Relaxed structures: P-31m Ta2N(10-10) on R3m InGaZnO4(11-20)

4 cells of Ta2N(10-10) on 2 of InGaZnO4(11-20), with [0001] along [2-201]; the film is strained by −0.8% and −4.7% in the plane and +2.9% along its normal. The learned potential PET-MAD placed the film on the substrate, for up to three pairs of terminations. DFT then relaxed up to 6 Å on each side of the interface, with the rest of the substrate held and the rest of the film rigid, and the same atoms of each slab alone.

The interface (22 Ga, 22 In, 36 N, 88 O, 72 Ta and 22 Zn atoms), relaxed in r2SCAN+rVV10:
262
Lattice="-3.822 8.5737 0 -11.4659 0 0 0 0 44.8" pbc="T T F"
O -13.31 4.18 6.758
O -7.577 4.18 6.758
O -13.363 7.833 6.787
O -7.63 7.833 6.787
O -11.153 2.14 6.868
O -5.42 2.14 6.868
O -9.683 5.733 6.901
O -3.95 5.733 6.901
In -9.531 3.436 7.015
In -3.798 3.436 7.015
Ga -13.57 6.018 7.029
Ga -7.837 6.018 7.029
Zn -11.1 0.28 7.127
Zn -5.367 0.28 7.127
O -8.553 2 8.428
O -2.82 2 8.428
In -12.398 3.05 8.429
In -6.665 3.05 8.429
O -10.439 8.067 8.396
O -4.706 8.067 8.396
Zn -12.371 8.566 8.41
Zn -6.638 8.566 8.41
Ga -10.542 6.088 8.51
Ga -4.809 6.088 8.51
O -12.428 6.097 8.573
O -6.695 6.097 8.573
O -10.586 4.138 8.742
O -4.853 4.138 8.742
O -13.33 8.072 10.122
O -7.597 8.072 10.122
O -11.488 1.94 10.158
O -5.755 1.94 10.158
In -9.554 2.963 10.185
In -3.821 2.963 10.185
O -7.678 4.095 10.152
O -1.945 4.095 10.152
Ga -13.383 6.053 10.189
Ga -7.65 6.053 10.189
O -9.55 6.177 10.167
O -3.817 6.177 10.167
Zn -15.267 8.552 10.178
Zn -9.534 8.552 10.178
Zn -8.599 0.006 11.815
Zn -2.866 0.006 11.815
O -8.599 1.974 11.815
O -2.866 1.974 11.815
In -12.421 3.033 11.815
In -6.688 3.033 11.815
O -10.51 4.107 11.815
O -4.777 4.107 11.815
O -12.421 6.074 11.815
Ga -10.51 6.055 11.815
O -6.688 6.074 11.815
Ga -4.777 6.055 11.815
O -10.51 8.024 11.815
O -4.777 8.024 11.815
Zn -11.466 0.006 13.469
Zn -5.733 0.006 13.469
O -11.466 1.974 13.469
O -5.733 1.974 13.469
In -9.555 3.033 13.469
In -3.822 3.033 13.469
O -7.644 4.107 13.469
O -1.911 4.107 13.469
Ga -13.377 6.055 13.469
O -9.555 6.074 13.469
Ga -7.644 6.055 13.469
O -3.822 6.074 13.469
O -13.377 8.024 13.469
O -7.644 8.024 13.469
Zn -8.599 0.006 15.124
Zn -2.866 0.006 15.124
O -8.599 1.974 15.124
O -2.866 1.974 15.124
In -12.421 3.033 15.124
In -6.688 3.033 15.124
O -10.51 4.107 15.124
O -4.777 4.107 15.124
O -12.421 6.074 15.124
Ga -10.51 6.055 15.124
O -6.688 6.074 15.124
Ga -4.777 6.055 15.124
O -10.51 8.024 15.124
O -4.777 8.024 15.124
Zn -11.466 0.006 16.779
Zn -5.733 0.006 16.779
O -11.466 1.974 16.779
O -5.733 1.974 16.779
In -9.555 3.033 16.779
In -3.822 3.033 16.779
O -7.644 4.107 16.779
O -1.911 4.107 16.779
Ga -13.377 6.055 16.779
O -9.555 6.074 16.779
Ga -7.644 6.055 16.779
O -3.822 6.074 16.779
O -13.377 8.024 16.779
O -7.644 8.024 16.779
Zn -8.599 0.006 18.434
Zn -2.866 0.006 18.434
O -8.599 1.974 18.434
O -2.866 1.974 18.434
In -12.421 3.033 18.434
In -6.688 3.033 18.434
O -10.51 4.107 18.434
O -4.777 4.107 18.434
O -12.421 6.074 18.434
Ga -10.51 6.055 18.434
O -6.688 6.074 18.434
Ga -4.777 6.055 18.434
O -10.51 8.024 18.434
O -4.777 8.024 18.434
Zn -5.668 0.067 19.972
O -9.493 6.074 19.987
Zn -0.014 -0.001 20.093
O -11.46 1.962 20.141
In -9.542 3.038 20.073
In -3.778 3.046 20.074
O -7.626 4.093 20.07
O -1.895 4.119 20.102
Ga -7.598 6.028 20.114
Ga -13.406 6.1 20.066
O -3.829 6.069 20.095
O -13.386 8.09 20.126
O -5.692 2.02 20.167
O -7.58 7.995 20.2
Ga -10.568 6.113 21.52
O -10.637 8.146 21.496
O -10.596 4.149 21.625
Zn -8.622 0.294 21.733
O -2.689 1.944 21.723
O -12.442 6.083 21.675
In -12.386 3.095 21.759
In -6.619 3.179 21.783
O -4.589 4.027 21.8
O -6.624 5.77 21.788
Ga -4.672 5.931 21.829
O -4.736 7.899 21.799
Zn -6.563 8.565 21.795
O -8.567 2.232 21.86
O -9.368 6.343 22.844
Zn -9.262 8.295 22.857
Ga -7.68 5.838 23.39
O -3.522 6.083 23.396
In -3.574 2.867 23.474
In -9.67 3.422 23.45
Ga -12.813 6.507 23.462
O -7.332 7.879 23.506
Zn -3.898 8.262 23.48
O -13.22 8.352 23.534
O -11.19 1.679 23.834
O -6.58 3.538 23.882
O -12.887 3.551 23.947
O -6.012 1.002 24.16
Ta -1.066 2.067 25.434
Ta -3.239 6.188 25.394
Ta -10.101 0.732 25.478
Ta -5.452 2.875 25.455
Ta -7.86 4.138 25.478
Ta -12.07 5.07 25.491
Ta -7.241 7.345 25.483
N -2.27 0.458 25.605
N -8.917 2.369 25.601
N -4.286 4.53 25.632
N -10.912 6.745 25.615
Ta -9.822 8.432 25.677
N -7.589 5.701 26.941
N -14.227 7.768 26.942
N -5.652 1.405 27.029
N -12.365 3.511 26.972
Ta -4.819 8.145 26.964
Ta -3.569 1.102 27.081
Ta -7.752 1.673 27.12
Ta -10.28 3.171 27.053
Ta -2.962 3.844 27.098
Ta -5.54 5.345 27.052
Ta -9.645 5.948 27.06
Ta -12.207 7.435 27.091
N -2.296 0.301 28.618
Ta -10.119 0.629 28.604
Ta -1.197 2.103 28.594
N -9.011 2.45 28.641
Ta -5.346 2.782 28.616
Ta -7.895 4.263 28.589
N -4.247 4.601 28.633
Ta -12.032 4.91 28.578
Ta -3.132 6.399 28.591
N -10.914 6.717 28.643
Ta -7.245 7.091 28.567
Ta -9.813 8.539 28.652
N -13.311 5.657 30.146
Ta -3.597 1.03 30.184
N -11.393 1.369 30.16
Ta -7.729 1.72 30.202
Ta -10.287 3.173 30.173
N -6.622 3.524 30.165
Ta -2.947 3.858 30.184
Ta -5.519 5.319 30.177
Ta -9.63 5.997 30.179
Ta -12.204 7.451 30.186
N -8.515 7.793 30.168
Ta -4.857 8.141 30.165
N -8.05 0.297 31.731
Ta -10.12 0.651 31.731
Ta -1.204 2.093 31.73
N -3.273 2.44 31.731
Ta -5.343 2.795 31.731
Ta -7.892 4.237 31.73
N -9.961 4.584 31.731
Ta -12.031 4.938 31.731
Ta -3.115 6.38 31.73
N -5.184 6.727 31.731
Ta -7.254 7.082 31.731
Ta -9.803 8.523 31.73
Ta -3.593 1.031 33.306
N -11.393 1.373 33.304
Ta -7.725 1.711 33.305
Ta -10.282 3.174 33.306
N -6.615 3.516 33.304
Ta -2.947 3.855 33.305
Ta -5.504 5.317 33.306
N -13.304 5.66 33.304
Ta -9.636 5.998 33.305
Ta -12.193 7.461 33.306
N -8.526 7.803 33.304
Ta -4.858 8.142 33.305
Ta -10.117 0.63 34.847
Ta -1.199 2.113 34.849
Ta -5.34 2.774 34.847
Ta -7.888 4.257 34.849
Ta -12.028 4.917 34.847
Ta -3.11 6.4 34.849
Ta -7.251 7.061 34.847
Ta -9.799 8.544 34.849
N -2.315 0.299 34.864
N -9.003 2.443 34.864
N -4.226 4.586 34.864
N -10.914 6.73 34.864
Ta -3.608 1.011 36.434
Ta -7.708 1.733 36.432
Ta -10.297 3.154 36.434
Ta -2.93 3.877 36.432
Ta -5.519 5.298 36.434
Ta -9.619 6.02 36.432
Ta -12.208 7.441 36.434
Ta -4.841 8.163 36.432
N -5.657 1.372 36.482
N -12.346 3.516 36.482
N -7.568 5.659 36.482
N -14.257 7.803 36.482
Ta -10.139 0.825 37.864
Ta -1.177 1.926 37.87
Ta -5.362 2.968 37.864
Ta -7.865 4.07 37.87
Ta -12.05 5.112 37.864
Ta -3.088 6.213 37.87
Ta -7.273 7.255 37.864
Ta -9.776 8.357 37.87
N -2.31 0.302 38.037
N -8.998 2.445 38.037
N -4.221 4.589 38.037
N -10.909 6.732 38.037

The strained slab of P-31m Ta2N(10-10) alone (36 N and 72 Ta atoms), relaxed in r2SCAN+rVV10:
108
Lattice="-3.822 8.5737 0 -11.4659 0 0 0 0 25.92" pbc="T T F"
N -2.312 0.277 6.689
N -9.001 2.421 6.689
N -4.223 4.564 6.689
N -10.912 6.707 6.688
Ta -10.116 0.779 6.857
Ta -1.198 1.919 6.856
Ta -5.338 2.922 6.857
Ta -7.886 4.063 6.856
Ta -12.027 5.066 6.857
Ta -3.109 6.206 6.856
Ta -7.249 7.209 6.857
Ta -9.797 8.35 6.856
N -5.656 1.349 8.241
N -12.345 3.492 8.241
N -7.567 5.636 8.241
N -14.256 7.779 8.241
Ta -3.595 0.989 8.254
Ta -7.718 1.709 8.254
Ta -10.284 3.133 8.254
Ta -2.94 3.852 8.254
Ta -5.506 5.276 8.254
Ta -9.629 5.996 8.254
Ta -12.195 7.419 8.254
Ta -4.851 8.139 8.254
Ta -10.11 0.612 9.838
Ta -1.203 2.086 9.837
Ta -5.332 2.756 9.838
Ta -7.891 4.229 9.837
Ta -12.021 4.899 9.838
Ta -3.114 6.372 9.837
Ta -7.243 7.043 9.838
Ta -9.802 8.516 9.837
N -2.312 0.277 9.858
N -9.001 2.421 9.858
N -4.223 4.564 9.858
N -10.912 6.707 9.858
Ta -3.59 1.01 11.403
N -11.389 1.349 11.392
Ta -7.723 1.688 11.404
Ta -10.278 3.153 11.403
N -6.612 3.493 11.392
Ta -2.945 3.832 11.404
Ta -5.501 5.296 11.403
N -13.3 5.636 11.392
Ta -9.634 5.975 11.404
Ta -12.189 7.44 11.403
N -8.523 7.78 11.392
Ta -4.856 8.119 11.404
N -8.045 0.275 12.96
Ta -10.115 0.629 12.96
Ta -1.198 2.071 12.959
N -3.267 2.418 12.96
Ta -5.337 2.773 12.96
Ta -7.886 4.215 12.959
N -9.956 4.562 12.96
Ta -12.026 4.916 12.96
Ta -3.109 6.358 12.959
N -5.178 6.705 12.96
Ta -7.248 7.06 12.96
Ta -9.797 8.501 12.959
Ta -3.588 1.009 14.535
N -11.387 1.351 14.533
Ta -7.719 1.689 14.534
Ta -10.276 3.152 14.535
N -6.61 3.494 14.533
Ta -2.942 3.833 14.534
Ta -5.499 5.296 14.535
N -13.298 5.638 14.533
Ta -9.63 5.976 14.534
Ta -12.187 7.439 14.535
N -8.521 7.781 14.533
Ta -4.852 8.12 14.534
N -2.309 0.278 16.093
Ta -10.112 0.609 16.076
Ta -1.194 2.091 16.078
N -8.998 2.421 16.093
Ta -5.334 2.752 16.076
Ta -7.882 4.235 16.078
N -4.22 4.564 16.093
Ta -12.023 4.896 16.076
Ta -3.105 6.378 16.078
N -10.909 6.708 16.093
Ta -7.245 7.039 16.076
Ta -9.793 8.522 16.078
Ta -3.603 0.989 17.663
N -5.652 1.351 17.711
Ta -7.702 1.711 17.661
Ta -10.291 3.133 17.663
N -12.34 3.494 17.711
Ta -2.924 3.855 17.661
Ta -5.514 5.276 17.663
N -7.563 5.637 17.711
Ta -9.613 5.998 17.661
Ta -12.202 7.419 17.663
N -14.251 7.781 17.711
Ta -4.835 8.141 17.661
Ta -10.133 0.803 19.093
Ta -1.171 1.904 19.099
Ta -5.356 2.946 19.093
Ta -7.86 4.048 19.099
Ta -12.044 5.09 19.093
Ta -3.082 6.191 19.099
Ta -7.267 7.233 19.093
Ta -9.771 8.335 19.099
N -2.304 0.28 19.266
N -8.993 2.424 19.266
N -4.215 4.567 19.266
N -10.904 6.71 19.266
